Relaxed point defects in LaAlN2 (P21/c)

Each is one defect in a periodic cell, named by the atoms that it adds and removes. Nearby atoms may have rearranged, and its site needn't be the most stable one. Unless it was free, the lattice is the bulk crystal's, which may come from another functional.

One interstitial N atom (Al16La16N33, charge -1), loosely relaxed in r2SCAN:
65
Lattice="-3.6085 7.467 -5.5123 -3.6085 -7.467 -5.5123 -11.5424 0 -0.1338" pbc="T T T"
La -15.553 0.578 -9.406
La -9.866 0.748 -9.311
Al -14.503 -2.674 -8.955
Al -8.68 -2.644 -8.813
N -15.312 3.096 -8.757
N -12.77 1.283 -8.705
N -7.032 1.447 -8.653
N -9.596 3.16 -8.572
N -12.829 -3.133 -8.183
N -15.344 -1.353 -7.962
N -9.612 -1.259 -8.017
N -7.029 -3.079 -7.943
Al -13.661 2.658 -7.856
Al -7.933 2.759 -7.714
La -12.583 -0.741 -7.294
La -6.703 -0.555 -7.346
La -11.001 -4.317 -6.573
La -5.115 -4.341 -6.575
La -10.936 3.15 -6.569
La -5.082 3.118 -6.589
Al -9.653 -0.99 -6.199
N -13.958 -5.008 -6.083
Al -9.826 6.459 -6.114
Al -4.048 -1.06 -6.01
N -13.996 2.458 -6.036
Al -3.992 6.425 -5.992
N -10.641 -6.745 -5.896
N -7.925 -5.097 -5.885
N -10.616 0.631 -5.916
N -4.928 0.656 -5.885
N -8.182 2.531 -5.898
N -4.898 -6.831 -5.814
N -8 -0.505 -5.37
N -11.569 -2.229 -5.329
N -13.967 -0.596 -5.28
N -10.85 5.179 -5.259
N -8.158 6.835 -5.258
N -10.101 -2.512 -5.186
N -13.896 6.885 -5.212
Al -14.769 -6.347 -5.098
N -4.911 -2.431 -5.121
Al -8.982 1.111 -5.05
N -4.813 5.004 -5.142
Al -8.974 -6.368 -5.036
Al -3.272 1.087 -4.986
La -13.726 -3.121 -4.598
La -7.84 -3.059 -4.563
La -13.664 4.349 -4.639
La -7.778 4.429 -4.569
La -11.986 0.501 -3.954
La -6.25 0.691 -3.824
Al -10.85 -2.678 -3.426
Al -5.123 -2.603 -3.277
N -11.756 3.069 -3.283
N -9.187 1.242 -3.212
N -3.528 1.332 -3.17
N -5.984 3.152 -3.051
N -9.165 -3.125 -2.469
N -3.473 -2.994 -2.355
N -11.549 -1.278 -2.422
N -6.046 -1.245 -2.437
Al -10.09 2.64 -2.41
Al -4.317 2.695 -2.207
La -8.994 -0.689 -1.79
La -3.201 -0.532 -1.725

One interstitial N atom (Al16La16N33, charge -3), loosely relaxed in r2SCAN:
65
Lattice="-3.6085 7.467 -5.5123 -3.6085 -7.467 -5.5123 -11.5424 0 -0.1338" pbc="T T T"
La -15.574 0.502 -9.466
La -10.01 0.668 -9.379
Al -14.541 -2.682 -8.992
N -15.372 3.025 -8.781
Al -8.701 -2.699 -8.722
N -12.688 1.268 -8.69
N -7.012 1.347 -8.703
N -9.551 3.129 -8.454
N -12.891 -3.133 -8.205
N -15.356 -1.369 -7.961
N -9.667 -1.327 -7.951
Al -13.679 2.642 -7.901
N -7.052 -3.085 -7.819
Al -7.886 2.642 -7.709
La -12.65 -0.766 -7.331
La -6.874 -0.521 -7.22
La -11.189 -4.297 -6.613
La -11.025 3.126 -6.567
La -5.073 3.085 -6.594
La -5.069 -4.464 -6.549
N -14.018 -5.023 -6.104
Al -9.925 -1.086 -6.119
N -14.045 2.421 -6.085
Al -4.088 -1.122 -6.002
N -10.626 0.731 -5.952
Al -3.954 6.307 -6.041
Al -9.714 6.529 -6.029
N -4.838 -6.962 -5.854
N -10.541 -6.698 -5.899
N -7.445 -5.463 -5.907
N -7.875 2.232 -5.894
N -4.988 0.566 -5.842
N -11.403 -1.946 -5.312
N -14.008 -0.629 -5.29
N -10.859 5.242 -5.278
N -13.841 6.813 -5.284
N -8.265 -0.757 -5.221
N -8.019 6.56 -5.203
Al -14.761 -6.443 -5.143
N -9.615 -3.953 -5.06
N -4.813 -2.54 -5.061
N -4.735 4.923 -5.054
Al -9.104 -5.784 -5.028
Al -8.99 1.015 -5.049
Al -3.3 1.046 -5.011
La -13.709 -3.101 -4.578
La -7.632 -3.101 -4.573
La -13.742 4.275 -4.571
La -7.765 4.32 -4.582
La -11.989 0.294 -3.987
Al -10.733 -2.827 -3.723
La -6.233 0.751 -3.738
N -11.783 3.056 -3.334
Al -5.047 -2.642 -3.189
N -9.167 1.246 -3.215
N -3.545 1.371 -3.226
N -5.965 3.089 -2.948
N -9.13 -3.146 -2.469
N -11.534 -1.481 -2.468
Al -10.146 2.609 -2.455
N -5.901 -1.206 -2.386
N -3.4 -3.099 -2.337
Al -4.272 2.651 -2.114
La -8.953 -0.82 -1.848
La -3.217 -0.452 -1.651

One interstitial N atom (Al16La16N33, charge +2, atomic moments summing to 0.7 μB), loosely relaxed in r2SCAN:
65
Lattice="-3.6085 7.467 -5.5123 -3.6085 -7.467 -5.5123 -11.5424 0 -0.1338" pbc="T T T"
La -15.653 0.654 -9.375
La -9.875 0.525 -9.298
Al -14.466 -2.65 -8.922
Al -8.723 -2.727 -8.909
N -12.714 1.483 -8.762
N -9.565 3.089 -8.691
N -6.929 1.286 -8.581
N -7.026 -3.105 -8.092
N -15.41 -1.285 -8.108
N -12.835 -3.055 -8.009
N -9.748 -1.564 -7.869
Al -7.903 2.635 -7.799
Al -13.593 2.759 -7.799
La -12.529 -0.583 -7.43
La -6.793 -0.708 -7.281
La -10.841 -4.498 -6.982
La -5.134 -4.388 -6.552
La -10.78 3.059 -6.574
La -5.189 3.105 -6.472
Al -15.553 -1.062 -6.264
N -8.233 -5.007 -6.097
Al -9.822 -1.192 -6.069
N -14.148 2.52 -6.084
Al -9.751 6.403 -6.093
N -14.022 -5.011 -6.044
N -8.293 2.393 -5.994
N -10.696 -6.871 -5.901
N -4.931 0.602 -5.883
Al -4.055 6.497 -5.947
N -10.711 0.471 -5.821
N -4.947 -6.769 -5.701
N -13.879 -0.6 -5.458
N -4.838 -2.427 -5.188
N -8.197 -0.767 -5.193
Al -14.813 1.06 -5.169
N -10.549 4.987 -5.233
N -5.061 5.143 -5.209
N -13.911 6.882 -5.246
N -8.133 6.881 -5.167
Al -9.021 -6.342 -5.083
Al -9.02 0.989 -5.003
Al -3.26 -6.344 -4.909
N -10.751 -2.615 -4.939
N -11.175 -3.968 -4.667
La -13.683 -3.05 -4.731
La -13.576 4.406 -4.664
La -7.934 4.35 -4.589
La -7.874 -3.258 -4.491
La -6.217 0.486 -3.88
La -12.155 0.703 -3.882
Al -5.041 -2.691 -3.351
N -5.831 2.955 -3.425
N -11.601 -4.14 -3.321
N -11.73 3.106 -3.26
N -3.239 1.251 -3.177
N -8.996 1.431 -3.173
Al -10.812 -2.41 -3.06
N -3.376 -3.154 -2.485
N -9.182 -2.985 -2.382
N -5.784 -1.301 -2.387
N -11.762 -1.081 -2.395
Al -4.224 2.615 -2.411
Al -10.095 2.696 -2.346
La -3.209 -0.694 -1.717
La -8.914 -0.492 -1.74

One interstitial N atom (Al16La16N33, charge -2, atomic moments summing to 0.8 μB), loosely relaxed in r2SCAN:
65
Lattice="-3.6085 7.467 -5.5123 -3.6085 -7.467 -5.5123 -11.5424 0 -0.1338" pbc="T T T"
La -15.594 0.54 -9.404
La -9.831 0.723 -9.309
Al -14.529 -2.721 -8.98
N -15.366 3.073 -8.783
Al -8.741 -2.699 -8.727
N -12.749 1.288 -8.701
N -7.077 1.35 -8.678
N -9.573 3.155 -8.464
N -12.869 -3.154 -8.182
N -15.342 -1.391 -7.974
N -9.714 -1.334 -7.944
Al -13.707 2.663 -7.911
N -7.101 -3.096 -7.789
Al -7.905 2.684 -7.686
Al -8.015 -4.786 -7.497
La -12.585 -0.728 -7.384
La -6.841 -0.553 -7.22
La -11.138 -4.35 -6.577
La -11.042 3.082 -6.576
La -5.095 3.137 -6.555
La -5.067 -4.394 -6.521
N -13.972 -4.996 -6.055
Al -9.89 -1.091 -6.107
N -14.014 2.486 -6.059
Al -9.81 6.426 -6.065
Al -4.041 -1.081 -6.021
Al -3.977 6.364 -5.983
N -10.695 -6.84 -5.873
N -4.935 0.611 -5.898
N -10.643 0.695 -5.948
N -7.95 2.301 -5.868
N -4.818 -6.901 -5.823
N -7.197 -5.553 -5.837
N -9.061 -4.477 -5.837
N -8.216 -0.727 -5.257
N -13.934 -0.58 -5.309
N -10.839 5.085 -5.287
N -13.841 6.831 -5.264
N -11.154 -2.156 -5.243
N -8.186 6.782 -5.182
Al -14.744 -6.402 -5.118
Al -8.974 -6.257 -5.079
N -4.817 -2.459 -5.052
Al -8.994 1.017 -5.043
Al -3.286 1.092 -4.994
N -4.747 4.973 -5.036
La -13.716 -3.071 -4.571
La -7.717 -3.145 -4.586
La -7.8 4.355 -4.567
La -13.762 4.317 -4.516
La -11.972 0.439 -3.958
La -6.206 0.753 -3.787
Al -10.903 -2.674 -3.466
N -11.783 3.022 -3.298
Al -5.078 -2.616 -3.199
N -9.246 1.211 -3.208
N -3.671 1.373 -3.191
N -6.063 3.114 -3.114
N -9.217 -3.116 -2.649
N -11.696 -1.378 -2.415
N -5.962 -1.215 -2.396
Al -10.137 2.612 -2.407
N -3.421 -3.07 -2.333
La -8.925 -0.732 -1.825
La -3.213 -0.422 -1.649

One interstitial La atom (Al16La17N32, charge +3), loosely relaxed in r2SCAN:
65
Lattice="-3.6085 7.467 -5.5123 -3.6085 -7.467 -5.5123 -11.5424 0 -0.1338" pbc="T T T"
N -11.8 -0.572 -10.626
La -9.804 0.58 -9.337
Al -8.52 -2.604 -9.08
La -15.884 0.128 -9.107
Al -14.404 -2.741 -8.886
N -12.468 1.612 -8.764
N -7.064 1.25 -8.616
N -9.604 3.094 -8.617
N -15.314 3.089 -8.464
N -6.907 -3.07 -8.188
N -12.71 -3.067 -8.118
N -15.537 -1.661 -7.901
N -9.532 -1.572 -7.821
Al -7.955 2.632 -7.758
Al -13.594 2.698 -7.772
N -7.164 4.403 -7.756
La -12.451 -0.505 -7.387
La -10.449 -3.842 -7.346
La -6.93 -0.716 -7.169
La -10.875 2.986 -6.564
La -5.037 -4.184 -6.549
La -5.236 3.165 -6.46
N -8.195 -5.04 -6.212
Al -4.033 6.535 -6.134
N -14.118 -4.801 -5.955
Al -9.797 -1.165 -5.954
Al -4.05 -1.066 -6.036
N -4.814 0.657 -6.019
N -13.58 2.315 -5.977
N -4.919 -6.687 -5.862
N -8.247 2.368 -5.944
Al -9.863 6.474 -5.942
N -10.661 0.511 -5.85
N -10.749 -6.796 -5.619
N -13.872 -0.647 -5.5
N -13.911 6.937 -5.372
N -5.136 5.339 -5.293
Al -14.692 1.063 -5.248
N -10.812 5.112 -5.169
Al -8.985 -6.287 -5.059
La -11.883 -4.854 -5.137
N -10.63 -2.645 -5.147
N -8.142 -0.716 -5.121
Al -3.29 -6.304 -4.962
N -4.88 -2.258 -4.923
Al -8.997 1.012 -4.941
La -13.424 4.371 -4.752
La -7.863 4.426 -4.811
La -7.936 -3.317 -4.442
La -13.886 -2.716 -4.406
La -6.085 0.521 -3.908
La -12.097 0.733 -3.856
N -5.627 3.067 -3.651
Al -10.887 -2.61 -3.264
N -3.288 1.199 -3.27
N -11.636 3.041 -3.222
Al -5.214 -2.621 -3.128
N -9.049 1.34 -3.105
N -11.951 -1.295 -2.582
Al -4.091 2.656 -2.509
N -9.255 -3.001 -2.397
N -6.052 -1.215 -2.263
Al -10.001 2.691 -2.298
La -8.802 -0.639 -1.841
La -3.229 -0.517 -1.62

One interstitial La atom (Al16La17N32, charge +2, atomic moments summing to 0.7 μB), loosely relaxed in r2SCAN:
65
Lattice="-3.6085 7.467 -5.5123 -3.6085 -7.467 -5.5123 -11.5424 0 -0.1338" pbc="T T T"
N -11.786 -0.578 -10.645
La -9.779 0.57 -9.344
Al -8.551 -2.645 -9.055
La -15.823 0.166 -9.099
Al -14.435 -2.738 -8.877
N -12.655 1.619 -8.83
N -7.106 1.219 -8.594
N -9.612 3.08 -8.627
N -15.348 3.204 -8.367
N -6.924 -3.106 -8.194
N -12.753 -3.032 -8.107
N -15.613 -1.667 -7.934
N -9.542 -1.587 -7.823
Al -7.963 2.627 -7.754
Al -13.633 2.738 -7.73
La -12.433 -0.475 -7.408
La -10.488 -3.918 -7.262
La -6.918 -0.749 -7.206
La -10.869 3.036 -6.556
La -5.054 -4.209 -6.54
La -5.296 3.158 -6.424
N -8.116 -5.053 -6.198
Al -4.049 -1.081 -6.064
Al -4.009 6.553 -6.099
Al -9.788 -1.155 -5.974
N -4.8 0.648 -6.032
N -13.541 2.3 -5.952
Al -9.839 6.445 -5.988
N -14.122 -4.781 -5.938
N -10.64 0.533 -5.914
N -8.248 2.411 -5.934
N -10.727 -6.831 -5.759
N -4.903 -6.688 -5.821
N -13.866 -0.664 -5.555
Al -14.676 1.041 -5.259
N -5.091 5.326 -5.271
N -13.886 6.949 -5.342
N -10.777 5.107 -5.161
Al -8.985 -6.302 -5.12
N -10.624 -2.58 -5.097
N -8.128 -0.697 -5.142
La -11.763 -4.88 -5.043
N -4.888 -2.269 -4.961
Al -8.993 1.025 -4.974
Al -3.258 -6.286 -4.933
La -13.446 4.39 -4.74
La -7.901 4.426 -4.712
La -13.836 -2.76 -4.474
La -7.969 -3.306 -4.433
La -6.068 0.484 -3.923
La -12.04 0.764 -3.879
N -5.657 3.031 -3.622
N -3.311 1.152 -3.28
Al -5.187 -2.652 -3.173
Al -10.887 -2.553 -3.214
N -9.173 1.34 -3.151
N -11.665 3.054 -3.209
N -11.909 -1.205 -2.549
Al -4.1 2.621 -2.512
N -9.243 -2.981 -2.36
N -3.526 -3.09 -2.304
N -6.025 -1.267 -2.298
Al -10.009 2.721 -2.253
La -8.81 -0.579 -1.837
La -3.193 -0.569 -1.638

One interstitial Al atom (Al17La16N32, charge +3), relaxed in r2SCAN:
65
Lattice="-3.6085 7.467 -5.5123 -3.6085 -7.467 -5.5123 -11.5424 0 -0.1338" pbc="T T T"
La -9.71 0.521 -9.541
La -15.633 0.76 -9.411
Al -14.413 -2.604 -8.871
Al -8.701 -2.612 -8.946
N -7.08 1.242 -8.808
N -12.767 1.498 -8.793
N -9.624 3.049 -8.765
N -15.408 3.071 -8.436
N -7.015 -3.058 -8.09
N -12.721 -3.027 -8.068
N -15.138 -1.13 -8.059
N -9.499 -1.261 -7.912
N -7.113 4.231 -7.851
Al -7.992 2.541 -7.844
Al -13.692 2.657 -7.675
La -12.499 -0.578 -7.635
La -6.876 -0.606 -7.239
La -10.855 -4.458 -6.726
La -10.888 2.909 -6.569
La -5.399 -4.147 -6.381
La -5.272 3.087 -6.405
Al -15.394 -1.074 -6.222
N -8.192 -5.028 -6.064
Al -9.742 -1.189 -6.085
N -8.384 2.174 -6.079
Al -9.815 6.323 -6.033
N -10.66 -6.885 -5.909
N -13.534 -5.151 -5.936
N -4.767 0.594 -5.841
N -13.614 2.366 -5.841
N -10.834 0.341 -5.519
N -13.925 6.802 -5.546
Al -14.708 -6.419 -5.273
N -13.672 -0.723 -5.336
N -5.008 5.235 -5.286
N -10.822 -2.485 -5.162
N -10.667 4.874 -5.225
Al -8.994 -6.401 -5.09
N -4.674 -2.4 -5.079
N -8.154 -0.766 -5.124
Al -14.668 1.025 -5.136
N -8.165 6.793 -5.134
Al -9.084 0.922 -4.91
Al -11.897 -0.998 -4.737
La -13.555 4.545 -4.728
La -7.959 4.136 -4.604
La -13.763 -3.318 -4.523
La -8.006 -3.292 -4.366
La -6.137 0.522 -3.842
La -12.389 1.253 -3.377
Al -10.922 -2.777 -3.256
Al -5.121 -2.726 -3.287
N -5.913 3.108 -3.321
N -3.392 1.229 -3.161
N -9.016 1.522 -3.182
N -11.886 -1.232 -2.829
N -11.711 3.312 -2.849
N -9.296 -3.062 -2.385
N -5.873 -1.325 -2.361
Al -4.284 2.674 -2.395
Al -9.982 2.78 -2.217
La -8.854 -0.512 -1.895
La -3.323 -0.791 -1.729
Al -11.968 -1.008 -0.913
N -1.186 0.763 -0.608

N in place of one La atom (Al16La15N33, charge +2), loosely relaxed in r2SCAN:
64
Lattice="-3.6085 7.467 -5.5123 -3.6085 -7.467 -5.5123 -11.5424 0 -0.1338" pbc="T T T"
Al -6.94 0.968 -10.189
La -15.477 0.579 -9.409
La -10.036 0.537 -9.331
Al -8.654 -2.659 -8.894
Al -14.481 -2.559 -8.922
N -12.731 1.226 -8.733
N -15.23 2.983 -8.736
N -9.433 3.061 -8.681
N -6.839 1.305 -8.404
N -12.774 -3.114 -8.132
N -7 -3.132 -8.07
N -9.505 -1.303 -7.969
N -15.187 -1.229 -7.88
Al -13.603 2.618 -7.86
Al -8.07 2.368 -7.672
La -6.659 -0.799 -7.173
La -12.659 -0.688 -7.18
La -5.248 -4.392 -6.61
La -10.935 -4.265 -6.564
La -5.01 2.947 -6.648
La -10.881 3.185 -6.596
Al -9.728 -0.997 -6.155
Al -9.716 6.436 -6.152
N -10.618 -6.803 -6.025
N -13.975 2.443 -6.025
Al -4.022 6.438 -6.025
N -8.163 -4.94 -5.934
Al -3.975 -1.073 -5.902
N -10.636 0.682 -5.931
N -8.23 2.611 -5.893
N -4.834 -6.754 -5.749
N -4.893 0.659 -5.701
N -14.088 -4.593 -5.362
N -5.241 -2.338 -5.345
N -8.073 -0.522 -5.266
N -10.767 5.19 -5.252
N -13.888 6.927 -5.257
N -8.059 6.893 -5.319
N -10.466 -2.394 -5.201
N -13.907 -0.55 -5.176
N -4.966 5.04 -5.243
Al -8.994 -6.353 -5.097
Al -8.99 1.115 -5.05
Al -3.229 1.108 -4.884
La -13.622 4.339 -4.702
La -8.002 -3.043 -4.595
N -14.261 -3.819 -4.48
La -7.722 4.484 -4.541
La -11.977 0.532 -3.9
La -6.255 0.62 -3.755
Al -5.179 -2.718 -3.575
N -2.987 -3.145 -3.425
Al -10.954 -2.727 -3.43
N -9.202 1.221 -3.183
N -11.72 3.145 -3.233
N -5.985 3.125 -3.12
N -3.358 1.349 -3.029
Al -9.999 2.744 -2.767
N -9.155 -3.133 -2.477
N -5.569 -1.399 -2.396
N -11.595 -1.29 -2.439
Al -4.353 2.697 -2.252
La -3.136 -0.648 -1.915
La -9.017 -0.74 -1.792

N in place of one La atom (Al16La15N33, charge -2, atomic moments summing to 1.3 μB), loosely relaxed in r2SCAN:
64
Lattice="-3.6085 7.467 -5.5123 -3.6085 -7.467 -5.5123 -11.5424 0 -0.1338" pbc="T T T"
N -17.527 -0.565 -10.727
La -15.488 0.635 -9.428
La -9.96 0.67 -9.253
Al -14.469 -2.607 -8.921
Al -8.651 -2.666 -8.84
N -12.679 1.248 -8.71
N -15.156 3.01 -8.713
N -9.591 3.13 -8.654
N -7.039 1.381 -8.506
N -12.783 -3.15 -8.148
N -6.995 -3.099 -7.969
N -9.516 -1.291 -7.966
N -15.232 -1.282 -7.899
Al -13.555 2.638 -7.829
N -7.18 4.456 -7.751
Al -7.993 2.746 -7.694
La -12.624 -0.705 -7.207
La -6.659 -0.633 -7.245
La -5.144 3.21 -6.867
La -10.894 3.171 -6.561
La -5.166 -4.264 -6.478
La -10.882 -4.237 -6.534
Al -9.7 -1.006 -6.151
Al -9.775 6.466 -6.142
N -14.314 -4.945 -6.047
N -13.738 2.429 -5.985
Al -4.007 6.4 -5.986
N -10.574 -6.746 -5.919
N -8.03 -4.962 -5.883
Al -3.964 -1.062 -5.924
N -10.691 0.609 -5.907
N -4.865 0.73 -5.89
N -8.383 2.556 -5.869
N -13.083 -5.161 -5.757
N -4.938 -6.864 -5.738
N -13.891 -0.512 -5.258
N -8.052 -0.489 -5.308
N -8.085 6.857 -5.331
N -10.392 -2.386 -5.172
N -5.158 -2.257 -5.16
N -4.842 4.973 -5.171
N -10.801 5.21 -5.228
Al -8.93 -6.358 -5.07
Al -14.771 1.158 -5.134
Al -9.061 1.089 -5.005
Al -3.365 -6.454 -4.775
La -13.635 4.341 -4.639
La -7.734 4.439 -4.624
La -7.842 -2.97 -4.5
La -12.013 0.585 -3.891
La -6.168 0.677 -3.845
Al -10.883 -2.703 -3.416
Al -5.099 -2.613 -3.316
N -9.398 1.192 -3.181
N -3.514 1.327 -3.159
N -11.771 3.162 -3.226
N -5.97 3.138 -3.072
N -9.15 -3.085 -2.474
N -6.112 -1.293 -2.46
Al -10.101 2.705 -2.477
N -11.649 -1.329 -2.418
Al -4.308 2.69 -2.217
La -8.968 -0.682 -1.785
La -3.102 -0.667 -1.846

N in place of one La atom (Al16La15N33, charge -4), loosely relaxed in r2SCAN:
64
Lattice="-3.6085 7.467 -5.5123 -3.6085 -7.467 -5.5123 -11.5424 0 -0.1338" pbc="T T T"
La -15.443 0.64 -9.543
La -9.834 0.758 -9.268
Al -14.486 -2.578 -8.988
N -15.098 3.024 -8.76
Al -8.733 -2.683 -8.736
N -12.608 1.272 -8.721
N -7.198 1.366 -8.561
N -9.616 3.237 -8.567
N -12.808 -3.122 -8.225
N -9.679 -1.278 -8.005
N -7.075 -3.034 -7.875
N -15.242 -1.297 -7.898
Al -13.515 2.65 -7.868
Al -8.013 2.775 -7.67
La -12.604 -0.672 -7.273
La -6.604 -0.601 -7.296
La -5.125 3.225 -6.942
La -4.982 -4.361 -6.466
La -10.931 3.214 -6.508
La -11.207 -4.279 -6.414
N -14.251 -5.054 -6.263
Al -9.714 -1.022 -6.176
Al -9.715 6.534 -6.18
N -10.406 -6.657 -5.971
N -13.724 2.401 -6.045
Al -3.95 -1.083 -5.921
N -10.703 0.602 -5.871
N -4.873 0.725 -5.865
N -8.374 2.573 -5.853
Al -4.086 6.306 -5.898
N -7.689 -5.068 -5.799
N -4.921 -6.935 -5.738
N -13.084 -5.7 -5.605
N -8.047 -0.492 -5.389
N -13.876 -0.508 -5.259
N -10.827 5.337 -5.289
N -8.041 6.832 -5.307
N -10.403 -2.391 -5.176
N -5.121 -2.311 -5.178
Al -14.766 1.162 -5.161
Al -8.811 -6.34 -5.068
N -4.961 4.86 -5.111
N -14.046 6.662 -5.071
Al -9.046 1.079 -5.032
Al -3.206 -6.454 -4.851
La -7.695 4.47 -4.609
La -7.772 -2.966 -4.543
La -13.742 4.251 -4.548
La -12.025 0.539 -3.886
La -6.217 0.765 -3.796
Al -10.817 -2.689 -3.401
N -11.748 3.165 -3.4
Al -5.028 -2.583 -3.335
N -9.282 1.205 -3.202
N -3.43 1.451 -3.187
N -5.995 3.115 -2.869
N -9.1 -3.063 -2.492
N -5.884 -1.162 -2.487
Al -10.133 2.692 -2.548
N -11.649 -1.384 -2.353
N -3.514 -3.017 -2.254
Al -4.277 2.711 -2.109
La -3.117 -0.596 -1.821
La -9.083 -0.594 -1.626

N in place of one La atom (Al16La15N33, charge +1, atomic moments summing to 0.7 μB), loosely relaxed in r2SCAN:
64
Lattice="-3.6085 7.467 -5.5123 -3.6085 -7.467 -5.5123 -11.5424 0 -0.1338" pbc="T T T"
Al -6.893 0.974 -10.299
La -15.504 0.589 -9.389
La -9.972 0.493 -9.345
Al -8.672 -2.656 -8.894
Al -14.443 -2.588 -8.871
N -9.442 3.041 -8.79
N -12.702 1.247 -8.708
N -15.211 2.988 -8.74
N -6.817 1.22 -8.491
N -7.016 -3.138 -8.073
N -12.778 -3.082 -8.008
N -9.39 -1.261 -7.893
N -15.158 -1.194 -7.892
Al -7.954 2.452 -7.843
Al -13.593 2.638 -7.841
La -6.729 -0.78 -7.155
La -12.651 -0.681 -7.113
La -5.007 2.982 -6.665
La -10.795 3.172 -6.684
La -5.323 -4.393 -6.542
La -10.91 -4.271 -6.526
Al -9.717 -0.943 -6.088
Al -9.678 6.388 -6.138
N -10.608 -6.866 -6
N -13.957 2.47 -5.993
N -8.204 2.608 -6.017
Al -4.019 6.409 -6.041
N -8.222 -4.925 -5.933
Al -3.992 -1.036 -5.923
N -10.632 0.725 -5.865
N -4.84 -6.792 -5.801
N -4.895 0.714 -5.722
N -14.089 -4.786 -5.614
N -5.327 -2.236 -5.372
N -13.87 6.878 -5.327
N -8.026 6.882 -5.317
N -10.447 -2.38 -5.197
N -13.936 -0.524 -5.155
N -10.646 5.084 -5.211
N -5.008 5.055 -5.241
Al -8.979 -6.377 -5.074
N -8.09 -0.465 -5.149
Al -8.99 1.198 -4.978
N -14.295 -3.732 -4.89
Al -3.236 1.133 -4.872
La -13.565 4.345 -4.651
La -7.993 -3.039 -4.569
La -7.805 4.417 -4.496
La -11.951 0.638 -3.833
La -6.201 0.57 -3.76
N -3.184 -3.523 -3.595
Al -5.108 -2.734 -3.64
Al -10.966 -2.714 -3.441
N -9.297 1.358 -3.103
N -6.017 3.136 -3.115
N -11.764 3.198 -3.053
N -3.42 1.329 -3.013
N -9.157 -3.105 -2.473
N -11.647 -1.295 -2.465
N -5.53 -1.469 -2.389
Al -4.386 2.701 -2.251
Al -10.102 2.789 -2.294
La -3.109 -0.691 -1.942
La -8.988 -0.69 -1.844

N in place of one La atom (Al16La15N33, charge -1, atomic moments summing to 0.7 μB), loosely relaxed in r2SCAN:
64
Lattice="-3.6085 7.467 -5.5123 -3.6085 -7.467 -5.5123 -11.5424 0 -0.1338" pbc="T T T"
N -17.513 -0.618 -10.667
Al -6.929 0.916 -10.115
La -15.412 0.561 -9.431
La -9.938 0.725 -9.266
Al -14.485 -2.553 -8.976
Al -8.668 -2.634 -8.801
N -15.185 2.99 -8.776
N -12.712 1.216 -8.739
N -9.624 3.135 -8.585
N -7.119 1.36 -8.393
N -12.759 -3.085 -8.267
N -7.002 -3.081 -7.955
N -9.567 -1.247 -7.984
N -15.21 -1.299 -7.862
Al -13.574 2.62 -7.87
N -7.185 4.445 -7.723
Al -8.038 2.753 -7.611
La -12.612 -0.7 -7.211
La -6.629 -0.65 -7.187
La -5.129 3.186 -6.88
La -10.997 -4.257 -6.553
La -5.163 -4.272 -6.522
La -10.922 3.179 -6.52
N -14.008 -4.755 -6.28
Al -9.712 -1.015 -6.158
Al -9.781 6.498 -6.184
N -10.56 -6.688 -5.976
N -13.818 2.424 -6.036
Al -4.004 6.419 -5.982
N -7.896 -4.992 -5.853
Al -3.942 -1.092 -5.888
N -10.71 0.601 -5.866
N -4.887 0.689 -5.851
N -8.433 2.586 -5.799
N -4.788 -6.758 -5.741
N -13.392 -5.349 -5.435
N -8.09 6.873 -5.386
N -8.067 -0.515 -5.297
N -10.907 5.325 -5.268
N -10.432 -2.418 -5.218
N -5.102 -2.342 -5.159
N -13.882 -0.513 -5.217
N -4.879 5.008 -5.154
Al -8.909 -6.341 -5.104
Al -14.795 1.148 -5.125
Al -9.059 1.067 -4.998
La -7.65 4.506 -4.682
La -13.683 4.307 -4.649
La -7.837 -2.989 -4.51
La -12.033 0.552 -3.874
La -6.203 0.725 -3.8
Al -10.896 -2.72 -3.45
Al -5.102 -2.637 -3.307
N -11.724 3.163 -3.333
N -3.499 1.364 -3.153
N -9.285 1.176 -3.149
N -5.979 3.169 -2.989
Al -10.017 2.754 -2.741
N -9.17 -3.115 -2.506
N -6.104 -1.28 -2.494
N -11.624 -1.353 -2.403
Al -4.308 2.707 -2.185
La -3.109 -0.662 -1.886
La -8.968 -0.766 -1.784

N in place of one La atom (Al16La15N33, charge -3, atomic moments summing to 0.7 μB), loosely relaxed in r2SCAN:
64
Lattice="-3.6085 7.467 -5.5123 -3.6085 -7.467 -5.5123 -11.5424 0 -0.1338" pbc="T T T"
La -15.461 0.616 -9.487
La -9.834 0.735 -9.282
Al -14.482 -2.592 -8.977
Al -8.699 -2.667 -8.762
N -15.117 3.004 -8.75
N -12.615 1.263 -8.708
N -9.616 3.205 -8.578
N -7.221 1.341 -8.544
N -12.796 -3.129 -8.211
N -9.631 -1.276 -7.987
N -7.041 -3.055 -7.909
N -15.241 -1.306 -7.905
Al -13.526 2.638 -7.858
N -7.137 4.443 -7.756
Al -8.015 2.761 -7.659
La -6.626 -0.607 -7.271
La -12.588 -0.687 -7.242
La -5.121 3.249 -6.908
La -11.085 -4.284 -6.464
La -5.069 -4.312 -6.474
La -10.922 3.171 -6.515
N -14.248 -4.984 -6.21
Al -9.706 -1.024 -6.159
Al -9.734 6.503 -6.159
N -13.737 2.427 -6.029
N -10.466 -6.694 -5.934
Al -3.945 -1.08 -5.929
N -10.697 0.594 -5.863
N -4.868 0.727 -5.893
Al -4.031 6.364 -5.943
N -4.888 -6.884 -5.778
N -7.77 -5.06 -5.833
N -8.392 2.56 -5.841
N -13.158 -5.462 -5.519
N -13.877 -0.505 -5.268
N -8.049 -0.502 -5.341
N -10.841 5.293 -5.279
N -8.06 6.826 -5.303
N -10.383 -2.419 -5.187
N -5.114 -2.298 -5.164
Al -14.767 1.164 -5.164
N -13.95 6.78 -5.166
Al -8.841 -6.354 -5.06
N -4.89 4.932 -5.12
Al -9.054 1.073 -4.993
Al -3.231 -6.414 -4.827
La -13.697 4.298 -4.591
La -7.683 4.454 -4.62
La -7.786 -2.991 -4.537
La -12.033 0.538 -3.896
La -6.186 0.734 -3.826
Al -10.839 -2.711 -3.425
N -11.76 3.153 -3.351
Al -5.052 -2.597 -3.318
N -9.313 1.193 -3.158
N -3.457 1.4 -3.187
N -5.979 3.122 -2.937
N -9.117 -3.079 -2.501
N -5.954 -1.199 -2.472
Al -10.123 2.708 -2.536
N -11.639 -1.386 -2.386
Al -4.281 2.699 -2.153
La -3.121 -0.614 -1.813
La -9.002 -0.708 -1.724
